Relaxed surfaces of PbO (Pbcm)

Miller indices refer to the conventional cell with roughly a = 5.8 Å, b = 5.4 Å, c = 4.7 Å. A slab's termination, or an adsorbate's site, needn't be the most stable one. Unless it was free, the lattice is the bulk crystal's, which may come from another functional.

A (100) slab (12 O and 12 Pb atoms), relaxed in r2SCAN+rVV10:
24
Lattice="4.7063 0 0 0 5.5087 0 0 0 29.0048" pbc="T T F"
Pb 3.53 0.064 7.192
Pb 1.177 2.691 7.192
O 1.177 0.507 7.769
O 3.53 2.248 7.769
O 1.177 3.263 9.337
O 3.53 5 9.337
Pb 3.53 2.817 9.917
Pb 1.177 5.446 9.917
Pb 3.53 0.06 13.14
Pb 1.177 2.694 13.14
O 1.177 0.511 13.713
O 3.53 2.243 13.713
O 1.177 3.266 15.292
O 3.53 4.997 15.292
Pb 3.53 2.815 15.865
Pb 1.177 5.448 15.865
Pb 3.53 0.063 19.088
Pb 1.177 2.692 19.088
O 1.177 0.509 19.668
O 3.53 2.245 19.668
O 1.177 3.261 21.235
O 3.53 5.002 21.235
Pb 3.53 2.818 21.813
Pb 1.177 5.445 21.813
